Relaxed crystal structures

MnCrOF2 (P-1), relaxed in r2SCAN+U:
{"group": "P-1", "cell": {"a": 3.922, "b": 4.116, "c": 8.37, "alpha": 81.48, "beta": 88.64, "gamma": 89.96}, "sites": [["Mn", "2i", 0.2377, 0.2364, 0.0457], ["Cr", "2i", 0.2366, 0.6505, 0.3376], ["O", "2i", 0.2552, 0.7321, 0.0596], ["F", "2i", 0.2337, 0.1535, 0.3194], ["F", "2i", 0.2642, 0.3627, 0.6444]]}

CrO (Cccm), relaxed in r2SCAN+U:
{"group": "Cccm", "cell": {"a": 4.144, "b": 4.237, "c": 5.355}, "sites": [["Cr", "4e", 0.25, 0.25, 0], ["O", "4a", 0, 0, 0.25]]}

MnCrOF2 (P-1), relaxed in r2SCAN+U:
{"group": "P-1", "cell": {"a": 6.647, "b": 6.727, "c": 5.507, "alpha": 57.28, "beta": 56.59, "gamma": 39.21}, "sites": [["Mn", "2i", 0.441, 0.3022, 0.3429], ["Cr", "2i", 0.1535, 0.1632, 0.1342], ["O", "2i", 0.5139, 0.9929, 0.2371], ["F", "2i", 0.2025, 0.6769, 0.9716], ["F", "2i", 0.8457, 0.2815, 0.5283]]}

Mn2OF2 (C2/c), relaxed in r2SCAN+U:
{"group": "C2/c", "cell": {"a": 9.626, "b": 5.434, "c": 5.702, "beta": 122.52}, "sites": [["Mn", "8f", 0.1011, 0.2212, 0.0712], ["O", "4e", 0, 0.035, 0.25], ["F", "8f", 0.1508, 0.4197, 0.7525]]}

MnCrOF2 (P1), relaxed in r2SCAN+U:
{"group": "P1", "cell": {"a": 3.107, "b": 5.234, "c": 15.676, "alpha": 89.68, "beta": 89.06, "gamma": 89.5}, "sites": [["Mn", "1a", 0, 0, 0], ["Mn", "1a", 0.025, 0.014, 0.6904], ["Mn", "1a", 0.4842, 0.4992, 0.1529], ["Mn", "1a", 0.5142, 0.5032, 0.8468], ["Cr", "1a", 0.4817, 0.5259, 0.4058], ["Cr", "1a", 0.4992, 0.5212, 0.5858], ["Cr", "1a", 0.9311, 0.0243, 0.3111], ["Cr", "1a", 0.9905, 0.0261, 0.4982], ["O", "1a", 0.0045, 0.2775, 0.5927], ["O", "1a", 0.9738, 0.773, 0.4032], ["O", "1a", 0.9898, 0.2793, 0.4016], ["O", "1a", 0.9961, 0.7672, 0.5915], ["F", "1a", 0.0114, 0.3152, 0.9122], ["F", "1a", 0.0194, 0.6853, 0.7782], ["F", "1a", 0.4936, 0.1859, 0.0654], ["F", "1a", 0.5063, 0.8163, 0.9326], ["F", "1a", 0.5148, 0.1813, 0.7604], ["F", "1a", 0.5399, 0.7903, 0.2417], ["F", "1a", 0.9756, 0.2946, 0.2175], ["F", "1a", 0.9915, 0.6795, 0.0847]]}

MnCrOF2 (P1), relaxed in r2SCAN+U:
{"group": "P1", "cell": {"a": 3.115, "b": 5.219, "c": 62.436, "alpha": 89.91, "beta": 89.07, "gamma": 89.89}, "sites": [["Cr", "1a", 0.94, 0.024, 0.0787], ["Cr", "1a", 0.4917, 0.529, 0.1023], ["Cr", "1a", 0.0057, 0.032, 0.1257], ["Cr", "1a", 0.5124, 0.532, 0.1491], ["Cr", "1a", 0.0212, 0.032, 0.1732], ["Cr", "1a", 0.5307, 0.5315, 0.197], ["Cr", "1a", 0.0401, 0.031, 0.2208], ["Cr", "1a", 0.5493, 0.5303, 0.2446], ["Cr", "1a", 0.0586, 0.0297, 0.2684], ["Cr", "1a", 0.568, 0.529, 0.2922], ["Cr", "1a", 0.0771, 0.0283, 0.316], ["Cr", "1a", 0.5866, 0.5275, 0.3398], ["Cr", "1a", 0.0961, 0.0267, 0.3636], ["Cr", "1a", 0.605, 0.5256, 0.3876], ["Cr", "1a", 0.1105, 0.0244, 0.4112], ["Cr", "1a", 0.6224, 0.5206, 0.4336], ["O", "1a", -0.0023, 0.2827, 0.1013], ["O", "1a", 0.9866, 0.7756, 0.102], ["O", "1a", 0.0135, 0.2862, 0.1493], ["O", "1a", 0.0118, 0.7783, 0.1494], ["O", "1a", 0.0314, 0.2856, 0.197], ["O", "1a", 0.0299, 0.7775, 0.1969], ["O", "1a", 0.0501, 0.2844, 0.2446], ["O", "1a", 0.0485, 0.7763, 0.2446], ["O", "1a", 0.0687, 0.2831, 0.2922], ["O", "1a", 0.0672, 0.7749, 0.2922], ["O", "1a", 0.0874, 0.2816, 0.3398], ["O", "1a", 0.0858, 0.7734, 0.3398], ["O", "1a", 0.1056, 0.2794, 0.3875], ["O", "1a", 0.1039, 0.7718, 0.3874], ["O", "1a", 0.1247, 0.2771, 0.4352], ["O", "1a", 0.122, 0.766, 0.4348], ["Mn", "1a", 0.1485, 0.0146, 0.4596], ["Mn", "1a", 0.6398, 0.5047, 0.4989], ["Mn", "1a", 0.1295, 0.0039, 0.5374], ["Mn", "1a", 0.6192, 0.5032, 0.576], ["Mn", "1a", 0.1088, 0.0024, 0.6146], ["Mn", "1a", 0.5984, 0.5018, 0.6531], ["Mn", "1a", 0.088, 0.001, 0.6917], ["Mn", "1a", 0.5775, 0.5004, 0.7303], ["Mn", "1a", 0.0671, -0.0004, 0.7689], ["Mn", "1a", 0.5567, 0.4989, 0.8075], ["Mn", "1a", 0.0463, -0.0019, 0.846], ["Mn", "1a", 0.5359, 0.4975, 0.8846], ["Mn", "1a", 0.0256, -0.0034, 0.9232], ["Mn", "1a", 0.5153, 0.4961, 0.9618], ["Mn", "1a", 0.005, -0.0049, 0.0004], ["Mn", "1a", 0.4932, 0.4956, 0.0388], ["F", "1a", 0.6397, 0.1811, 0.4774], ["F", "1a", 0.1459, 0.6868, 0.4819], ["F", "1a", 0.1336, 0.3182, 0.5155], ["F", "1a", 0.6363, 0.8172, 0.5208], ["F", "1a", 0.6228, 0.1911, 0.5539], ["F", "1a", 0.1252, 0.6907, 0.5594], ["F", "1a", 0.1132, 0.315, 0.5924], ["F", "1a", 0.6156, 0.8154, 0.598], ["F", "1a", 0.6021, 0.1903, 0.631], ["F", "1a", 0.1044, 0.6896, 0.6366], ["F", "1a", 0.0925, 0.3133, 0.6696], ["F", "1a", 0.5948, 0.8138, 0.6751], ["F", "1a", 0.5813, 0.1889, 0.7081], ["F", "1a", 0.0835, 0.6882, 0.7137], ["F", "1a", 0.0716, 0.3119, 0.7467], ["F", "1a", 0.5739, 0.8124, 0.7523], ["F", "1a", 0.5604, 0.1875, 0.7853], ["F", "1a", 0.0627, 0.6868, 0.7909], ["F", "1a", 0.0507, 0.3104, 0.8239], ["F", "1a", 0.553, 0.8109, 0.8295], ["F", "1a", 0.5396, 0.186, 0.8625], ["F", "1a", 0.0419, 0.6853, 0.8681], ["F", "1a", 0.03, 0.309, 0.9011], ["F", "1a", 0.5324, 0.8095, 0.9066], ["F", "1a", 0.5189, 0.1844, 0.9396], ["F", "1a", 0.0213, 0.6836, 0.9452], ["F", "1a", 0.0094, 0.3078, 0.9782], ["F", "1a", 0.512, 0.8089, 0.9837], ["F", "1a", 0.4982, 0.1819, 0.0168], ["F", "1a", 0.0037, 0.6773, 0.022], ["F", "1a", 0.9832, 0.2913, 0.0551], ["F", "1a", 0.5491, 0.7849, 0.0616]]}

MnCrOF2 (P1), relaxed in r2SCAN+U:
{"group": "P1", "cell": {"a": 5.946, "b": 5.374, "c": 16.238, "alpha": 94.1, "beta": 91.71, "gamma": 89.81}, "sites": [["Cr", "1a", 0.06, 0.83, 0.003], ["Cr", "1a", 0.5589, 0.8315, 0.0037], ["Cr", "1a", 0.3156, 0.3464, 0.0888], ["Cr", "1a", 0.8183, 0.3461, 0.0875], ["Cr", "1a", 0.0767, 0.8652, 0.1778], ["Cr", "1a", 0.5738, 0.8657, 0.1767], ["Cr", "1a", 0.359, 0.3956, 0.2702], ["Cr", "1a", 0.8383, 0.375, 0.2666], ["O", "1a", 0.3064, 0.0754, -0.0024], ["O", "1a", 0.8083, 0.0789, -0.0044], ["O", "1a", 0.3114, 0.5784, -0.0016], ["O", "1a", 0.8101, 0.5841, -0.0011], ["O", "1a", 0.3231, 0.1197, 0.1829], ["O", "1a", 0.8231, 0.113, 0.1782], ["O", "1a", 0.3284, 0.6164, 0.1797], ["O", "1a", 0.8275, 0.6142, 0.1812], ["Mn", "1a", 0.0649, 0.3329, 0.4429], ["Mn", "1a", 0.7074, 0.8405, 0.4287], ["Mn", "1a", 0.575, 0.3727, 0.5878], ["Mn", "1a", 0.2371, 0.8779, 0.5857], ["Mn", "1a", 0.0837, 0.4253, 0.7302], ["Mn", "1a", 0.739, 0.9019, 0.7422], ["Mn", "1a", 0.3091, 0.2985, 0.9032], ["Mn", "1a", 0.8025, 0.3278, 0.9034], ["F", "1a", 0.4776, 0.6706, 0.3473], ["F", "1a", 0.3086, 0.2001, 0.3648], ["F", "1a", 0.8192, 0.1404, 0.3575], ["F", "1a", -0.0492, 0.6146, 0.3594], ["F", "1a", -0.0059, 0.0105, 0.5038], ["F", "1a", 0.7855, 0.523, 0.5047], ["F", "1a", 0.2879, 0.5289, 0.5233], ["F", "1a", 0.5091, 0.027, 0.5185], ["F", "1a", 0.3015, 0.2178, 0.6549], ["F", "1a", 0.5133, 0.7202, 0.6584], ["F", "1a", 0.0088, 0.7471, 0.6693], ["F", "1a", 0.7992, 0.2232, 0.6738], ["F", "1a", 0.0304, 0.1421, 0.8221], ["F", "1a", 0.8306, 0.5999, 0.8109], ["F", "1a", 0.3178, 0.5483, 0.816], ["F", "1a", 0.5653, 0.1098, 0.8329]]}

MnCrOF2 (P2/m), relaxed in r2SCAN+U:
{"group": "P2/m", "cell": {"a": 6.412, "b": 3.156, "c": 12.359, "beta": 104.8}, "sites": [["Cr", "2n", 0.1683, 0.5, 0.0978], ["Cr", "2m", 0.6775, 0, 0.1012], ["O", "2m", 0.3485, 0, 0.0605], ["O", "2m", 1.0037, 0, 0.1468], ["Mn", "2m", 0.1215, 0, 0.3189], ["Mn", "2n", 0.6698, 0.5, 0.3866], ["F", "2m", 0.6803, 0, 0.2647], ["F", "2n", 0.3443, 0.5, 0.3075], ["F", "2n", 0.9895, 0.5, 0.3869], ["F", "2m", 0.6987, 0, 0.4973]]}

MnCrOF2 (Ibca), relaxed in r2SCAN+U:
{"group": "Ibca", "cell": {"a": 9.44, "b": 10.295, "c": 10.309}, "sites": [["Cr", "8b", 0.25, 0.25, 0.25], ["Mn", "8c", 0.9821, 0, 0.25], ["Mn", "8d", 0.25, 0.9516, 0], ["Cr", "8e", 0, 0.25, 1.0326], ["O", "16f", 0.3787, 0.1369, 0.3567], ["F", "16f", 0.4348, 0.3689, 0.1104], ["F", "16f", 0.307, 0.4001, 0.3638]]}

Mn3CrO2F4 (Ibca), relaxed in r2SCAN+U:
{"group": "Ibca", "cell": {"a": 10.362, "b": 9.618, "c": 10.174}, "sites": [["Cr", "8b", 0.25, 0.25, 0.25], ["Mn", "8c", 0.9463, 0, 0.25], ["Mn", "8d", 0.25, 0.9537, 0], ["Mn", "8e", 0, 0.25, 1.0093], ["O", "16f", 0.371, 0.1512, 0.3693], ["F", "16f", 0.4111, 0.414, 0.1297], ["F", "16f", 0.1653, 0.3568, 0.4008]]}

MnCrOF2 (P21), relaxed in r2SCAN+U:
{"group": "P2_1", "cell": {"a": 5.463, "b": 4.802, "c": 18.653, "beta": 92.96}, "sites": [["Mn", "2a", 0.0924, 0, 0.1527], ["Mn", "2a", 0.2228, 0.5603, 0.2908], ["Mn", "2a", 0.2513, 0.4902, 0.0007], ["Mn", "2a", 0.3986, 0.9864, 0.8457], ["Cr", "2a", 0.2412, 0.0082, 0.4048], ["Cr", "2a", 0.2497, 0.5147, 0.4996], ["Cr", "2a", 0.2615, 0.4984, 0.694], ["Cr", "2a", 0.2615, 0.0093, 0.5974], ["O", "2a", 0.0044, 0.7586, 0.5485], ["O", "2a", 0.017, 0.2556, 0.6433], ["O", "2a", 0.49, 0.7751, 0.3549], ["O", "2a", 0.4932, 0.2679, 0.4514], ["F", "2a", 0.017, 0.1929, 0.2564], ["F", "2a", 0.1041, 0.1894, 0.7974], ["F", "2a", 0.0799, 0.8318, 0.0449], ["F", "2a", 0.2439, 0.6481, 0.8927], ["F", "2a", 0.261, 0.3318, 0.108], ["F", "2a", 0.4187, 0.1514, 0.954], ["F", "2a", 0.376, 0.7762, 0.201], ["F", "2a", 0.4863, 0.7793, 0.7461]]}
